Relaxed surfaces of CsTi2As2O (P4/mmm)

Miller indices refer to the conventional cell with roughly a = 4.0 Å, c = 8.3 Å. A slab's termination, or an adsorbate's site, needn't be the most stable one. Unless it was free, the lattice is the bulk crystal's, which may come from another functional.

A (001) slab (8 As, 4 Cs, 4 O and 8 Ti atoms, net moment 2.1 μB), relaxed in r2SCAN:
24
Lattice="5.7094 0 0 0 5.7094 0 0 0 32.9237" pbc="T T F"
Cs 0 0 8.534
As 2.855 0 10.573
As 0 2.855 10.573
O 0 0 12.329
Ti 1.43 1.43 12.331
Ti 4.279 1.43 12.331
O 2.855 2.855 12.343
Ti 1.43 4.279 12.331
Ti 4.279 4.279 12.331
As 2.855 0 14.074
As 0 2.855 14.074
Cs 0 0 16.462
Cs 2.855 2.855 16.462
As 2.855 0 18.85
As 0 2.855 18.85
O 0 0 20.594
Ti 1.43 1.43 20.593
Ti 4.279 1.43 20.593
O 2.855 2.855 20.58
Ti 1.43 4.279 20.593
Ti 4.279 4.279 20.593
As 2.855 0 22.35
As 0 2.855 22.35
Cs 0 0 24.39

A (001) slab with Cs beyond the crystal's formula (4 As, 3 Cs, 2 O and 4 Ti atoms, net moment 1.9 μB), relaxed in r2SCAN:
13
Lattice="4.0371 0 0 0 4.0371 0 0 0 32.9237" pbc="T T F"
Cs 0 0 8.599
As 2.019 2.019 10.569
O 0 0 12.321
Ti 2.019 0 12.366
Ti 0 2.019 12.366
As 2.019 2.019 14.081
Cs 0 0 16.462
As 2.019 2.019 18.842
O 0 0 20.603
Ti 2.019 0 20.557
Ti 0 2.019 20.557
As 2.019 2.019 22.355
Cs 0 0 24.325
